Relaxed structures from a DFT study of N on O's site in GeO2 (P42/mnm)

They can include metastable forms, forms that only their symmetry keeps from distorting, and reference structures, such as a clean host or a free molecule. Many lattices were held, and may come from another functional. Learned potentials proposed many of the starting structures, and made any amorphous part.

A supercell with the defect (48 Ge, 1 N and 95 O atoms, charge +2, net moment 1 μB), relaxed in HSE06:
144
Lattice="0 8.8233 8.6103 8.8233 0 -8.6103 0 8.8233 -8.6103" pbc="T T T"
O 7.472 7.449 -14.342
O 7.923 5.273 -12.859
Ge 6.59 6.63 -12.899
O 5.28 7.986 -12.913
O 7.964 9.674 -12.915
O 7.454 7.48 -11.464
Ge 8.819 8.832 -11.474
Ge 4.43 8.862 -11.492
O 5.758 10.172 -11.492
O 7.467 11.884 -11.487
Ge 6.593 11.001 -10.076
O 7.95 14.162 -10.134
O 7.964 5.259 -10.033
Ge 6.619 6.614 -10.04
O 5.224 7.954 -10.033
O 3.533 9.634 -10.035
O 7.962 9.691 -10.04
O 5.277 12.374 -10.045
Ge 8.523 13.23 -8.759
O 7.48 3.044 -8.614
Ge 4.447 4.417 -8.595
O 5.761 5.768 -8.608
O 2.934 7.325 -8.599
O 7.462 7.48 -8.609
Ge 4.441 8.847 -8.605
Ge 8.815 8.832 -8.606
O 1.354 10.145 -8.611
O 5.758 10.177 -8.613
O 7.452 11.84 -8.607
O 3.066 11.857 -8.611
O 7.475 16.274 -8.617
O 7.983 0.823 -7.174
Ge 6.635 2.192 -7.182
O 5.285 3.548 -7.172
O 7.968 5.263 -7.184
Ge 6.626 6.617 -7.174
O 0.84 7.882 -7.181
O 5.239 7.952 -7.183
O 3.543 9.637 -7.186
O 7.95 9.687 -7.18
Ge 2.196 11.018 -7.178
O 5.278 12.378 -7.176
O 7.899 14.059 -7.17
Ge 6.582 15.455 -7.171
O 3.605 5.269 -7.132
Ge 2.227 6.579 -7.062
Ge 6.584 11.008 -7.149
O 7.483 3.054 -5.752
Ge 8.82 4.408 -5.764
Ge 8.818 8.837 -5.753
O 7.516 11.885 -5.759
O 5.774 1.348 -5.747
O 3.1 3.046 -5.74
Ge 4.451 4.406 -5.719
O 5.782 5.766 -5.734
O 3.062 7.468 -5.698
O 7.47 7.484 -5.748
Ge -0.001 8.798 -5.731
Ge 4.408 8.814 -5.734
O 1.353 10.152 -5.749
O 5.761 10.178 -5.728
O 3.067 11.863 -5.749
Ge 4.408 13.229 -5.742
Ge 8.76 13.315 -5.656
O 5.745 14.594 -5.731
O 1.311 5.806 -5.62
Ge 2.205 2.221 -4.309
Ge 6.635 2.209 -4.323
O 0.846 3.581 -4.296
O 5.283 3.555 -4.294
O 3.558 5.256 -4.293
O 7.987 5.273 -4.322
Ge 6.618 6.629 -4.311
O 0.856 7.983 -4.279
O 5.262 7.981 -4.304
O 3.553 9.681 -4.307
O 7.98 9.69 -4.315
Ge 2.205 11.018 -4.313
Ge 6.631 11.035 -4.294
O 0.868 12.383 -4.336
O 5.276 12.381 -4.307
O 3.548 14.08 -4.312
Ge 2.211 6.627 -4.24
O 3.105 16.331 -2.961
O 3.064 3.045 -2.865
Ge 4.413 4.415 -2.865
O 5.756 5.78 -2.878
O 7.465 7.491 -2.886
Ge 4.401 8.85 -2.876
O 1.343 10.191 -2.866
O 5.768 10.18 -2.866
O 3.046 11.892 -2.868
O 7.481 11.876 -2.859
Ge 0.021 13.226 -2.931
Ge 4.405 13.224 -2.873
O 1.381 14.608 -2.88
O 5.729 14.6 -2.854
Ge 0.006 4.409 -2.836
O 1.345 5.772 -2.831
O 3.066 7.48 -2.842
Ge 2.333 15.544 -1.58
Ge 6.571 6.669 -1.455
O 0.795 12.4 -1.463
Ge 2.197 2.198 -1.434
O 0.859 3.551 -1.423
O 3.558 5.258 -1.429
Ge 2.204 6.623 -1.415
O 0.858 7.999 -1.419
O 5.26 7.988 -1.446
O 7.991 9.649 -1.436
O 3.549 9.69 -1.427
Ge 2.187 11.048 -1.437
Ge 6.626 11.023 -1.433
O 5.26 12.394 -1.434
O 3.501 14.084 -1.416
O 0.865 16.715 -1.431
Ge 0.001 4.408 0.003
Ge 4.402 4.403 -0.002
O 1.349 5.772 0.005
O 5.772 5.755 -0.016
O 3.072 7.475 0
Ge 4.425 8.82 -0.018
O 5.772 10.166 -0.006
O 1.332 10.253 0.034
O 3.076 11.895 0.003
Ge 0.01 17.623 0.004
N 1.27 13.841 0.646
O 0.857 3.552 1.426
O 3.561 5.256 1.429
Ge 2.214 6.62 1.419
O 0.865 8 1.431
O 5.273 7.971 1.427
O 3.593 9.647 1.431
Ge 2.348 10.958 1.434
O 1.073 12.699 1.455
O 1.349 5.767 2.842
O 3.074 7.471 2.848
O 1.331 10.257 2.826
Ge 4.439 8.813 2.879
Ge 2.202 6.611 4.244
O 0.868 7.985 4.283
O 3.559 9.684 4.287
Ge -0.001 8.817 5.727
O 1.355 10.162 5.735
